Relaxed point defects in Hf3SnN (Cmcm)

Each is one defect in a periodic cell, named by the atoms that it adds and removes. Nearby atoms may have rearranged, and its site needn't be the most stable one. Unless it was free, the lattice is the bulk crystal's, which may come from another functional.

One N vacancy (Hf36N11Sn12), relaxed in r2SCAN:
59
Lattice="-10.132 0 0 5.066 5.8748 8.8585 0 23.4992 17.717" pbc="T T T"
N -6.7 0 0
N -3.432 0 0
Sn -5.066 2.875 2.245
Sn -8.454 2.86 2.255
Sn -1.678 2.86 2.255
Hf 0 4.472 4.041
Hf -6.741 4.472 4.063
Hf -3.391 4.472 4.063
N -5.066 5.891 4.476
Hf -1.686 5.425 6.646
Hf 1.686 5.425 6.646
Sn -5.066 8.815 6.699
Hf -5.066 5.509 6.779
Hf 0 7.33 8.487
Hf -3.261 7.354 8.501
Hf 3.261 7.354 8.501
N -6.762 11.75 8.858
N -3.37 11.75 8.858
N 0 11.75 8.858
Hf -5.066 10.314 9.282
Hf -1.696 10.287 9.253
Hf 1.696 10.287 9.253
Hf 0 12.207 11.066
Hf -6.749 12.261 11.072
Hf -3.383 12.261 11.072
Sn -8.465 14.615 11.07
Sn -1.667 14.615 11.07
Hf -6.758 16.152 12.915
Hf -3.374 16.152 12.915
Hf 0 16.155 12.926
N -3.371 11.77 13.289
N 3.371 11.77 13.289
N -8.437 17.604 13.287
N -1.695 17.604 13.287
Hf -5.066 13.218 13.65
Hf -1.692 13.222 13.66
Hf 1.692 13.222 13.66
Sn -3.399 14.759 15.505
Sn 3.399 14.759 15.505
Hf -1.683 17.113 15.503
Hf 1.683 17.113 15.503
Hf -5.066 17.167 15.51
Hf -6.762 19.087 17.323
Hf -3.37 19.087 17.323
Hf 0 19.059 17.293
Hf -8.327 22.02 18.075
Hf -5.066 22.044 18.088
Hf -1.805 22.02 18.075
Hf 0 23.865 19.797
Sn 0 20.559 19.877
Hf -6.752 23.949 19.93
Hf -3.38 23.949 19.93
N 0 23.483 22.1
Hf -5.066 24.902 22.534
Hf -1.675 24.902 22.512
Hf 1.675 24.902 22.512
Sn -3.388 26.514 24.32
Sn 0 26.499 24.331
Sn 3.388 26.514 24.32
